Relaxed structures: Bi2PoSe2

Sheets with different numbers of (0001) layers were taken from layered Bi2PoSe2, stacked as in the bulk. Each sheet stands free in vacuum, and its atoms and in-plane lattice relaxed.

Bi2PoSe2 (R3m), relaxed in rVV10 (our DFT code):
{"group": "R3m", "cell": {"a": 4.352, "c": 29.622}, "sites": [["Bi", "3a", 0, 0, 0.7918], ["Bi", "3a", 0, 0, 0.9967], ["Po", "3a", 0, 0, 0.5995], ["Se", "3a", 0, 0, 0.178], ["Se", "3a", 0, 0, 0.397]]}

Bi2PoSe2 (R3m), relaxed in vdW-DF-C09 (SIESTA):
{"group": "R3m", "cell": {"a": 4.285, "c": 29.199}, "sites": [["Bi", "3a", 0, 0, 0.0034], ["Bi", "3a", 0, 0, 0.2083], ["Po", "3a", 0, 0, 0.4013], ["Se", "3a", 0, 0, 0.6029], ["Se", "3a", 0, 0, 0.8212]]}

A sheet of Bi2PoSe2 (R3m), 1 layer, relaxed in r2SCAN+D3(BJ) (our DFT code):
5
Lattice="4.2391 0 0 -2.1196 3.6712 0 0 0 20.2813" pbc="T T F"
Po 2.12 1.224 6.556
Bi 0 0 8.45
Se 0 2.447 10.328
Bi 2.12 1.224 12.224
Se 0 0 13.718

A sheet of Bi2PoSe2 (R3m), 1 layer, relaxed in rVV10 (our DFT code):
5
Lattice="4.3087 0 0 -2.1543 3.7314 0 0 0 20.2813" pbc="T T F"
Po 2.154 1.244 6.489
Bi 0 0 8.418
Se 0 2.488 10.325
Bi 2.154 1.244 12.258
Se 0 0 13.786

A sheet of Bi2PoSe2 (R3m), 1 layer, relaxed in vdW-DF-C09 (SIESTA):
5
Lattice="4.2394 0 0 -2.1197 3.6714 0 0 0 20.2813" pbc="T T F"
Po 2.12 1.224 6.523
Bi 0 0 8.445
Se 0 2.448 10.322
Bi 2.12 1.224 12.223
Se 0 0 13.763

A sheet of Bi2PoSe2 (R3m), 2 layers, relaxed in r2SCAN+D3(BJ) (our DFT code):
10
Lattice="4.2464 0 0 -2.1232 3.6775 0 0 0 30.1954" pbc="T T F"
Po 2.123 1.226 6.509
Bi 0 0 8.398
Se 0 2.452 10.274
Bi 2.123 1.226 12.15
Se 0 0 13.656
Po 0 2.452 16.536
Bi 2.123 1.226 18.428
Se 0 0 20.301
Bi 0 2.452 22.192
Se 2.123 1.226 23.679

A sheet of Bi2PoSe2 (R3m), 2 layers, relaxed in rVV10 (our DFT code):
10
Lattice="4.327 0 0 -2.1635 3.7473 0 0 0 30.1954" pbc="T T F"
Po 2.163 1.249 6.473
Bi 0 0 8.389
Se 0 2.498 10.299
Bi 2.163 1.249 12.204
Se 0 0 13.758
Po 0 2.498 16.44
Bi 2.163 1.249 18.366
Se 0 0 20.27
Bi 0 2.498 22.205
Se 2.163 1.249 23.719

A sheet of Bi2PoSe2 (R3m), 2 layers, relaxed in vdW-DF-C09 (SIESTA):
10
Lattice="4.2569 0 0 -2.1284 3.6866 0 0 0 30.1954" pbc="T T F"
Po 2.128 1.229 6.56
Bi 0 0 8.471
Se 0 2.458 10.35
Bi 2.128 1.229 12.23
Se 0 0 13.793
Po 0 2.458 16.412
Bi 2.128 1.229 18.334
Se 0 0 20.216
Bi 0 2.458 22.112
Se 2.128 1.229 23.644

A sheet of Bi2PoSe2 (R3m), 3 layers, relaxed in r2SCAN+D3(BJ) (our DFT code):
15
Lattice="4.2517 0 0 -2.1259 3.6821 0 0 0 40.1095" pbc="T T F"
Po 2.126 1.227 6.487
Bi 0 0 8.368
Se 0 2.455 10.246
Bi 2.126 1.227 12.107
Se 0 0 13.611
Po 0 2.455 16.488
Bi 2.126 1.227 18.372
Se 0 0 20.26
Bi 0 2.455 22.12
Se 2.126 1.227 23.625
Po 0 0 26.482
Bi 0 2.455 28.368
Se 2.126 1.227 30.248
Bi 0 0 32.135
Se 0 2.455 33.622

A sheet of Bi2PoSe2 (R3m), 3 layers, relaxed in rVV10 (our DFT code):
15
Lattice="4.3364 0 0 -2.1682 3.7555 0 0 0 40.1095" pbc="T T F"
Po 2.168 1.252 6.485
Bi 0 0 8.399
Se 0 2.504 10.304
Bi 2.168 1.252 12.193
Se 0 0 13.741
Po 0 2.504 16.42
Bi 2.168 1.252 18.336
Se 0 0 20.25
Bi 0 2.504 22.141
Se 2.168 1.252 23.688
Po 0 0 26.366
Bi 0 2.504 28.286
Se 2.168 1.252 30.195
Bi 0 0 32.111
Se 0 2.504 33.624

A sheet of Bi2PoSe2 (R3m), 3 layers, relaxed in vdW-DF-C09 (SIESTA):
15
Lattice="4.2684 0 0 -2.1342 3.6966 0 0 0 40.1095" pbc="T T F"
Po 2.134 1.232 6.663
Bi 0 0 8.564
Se 0 2.464 10.441
Bi 2.134 1.232 12.3
Se 0 0 13.854
Po 0 2.464 16.451
Bi 2.134 1.232 18.36
Se 0 0 20.252
Bi 0 2.464 22.112
Se 2.134 1.232 23.666
Po 0 0 26.258
Bi 0 2.464 28.17
Se 2.134 1.232 30.05
Bi 0 0 31.936
Se 0 2.464 33.462
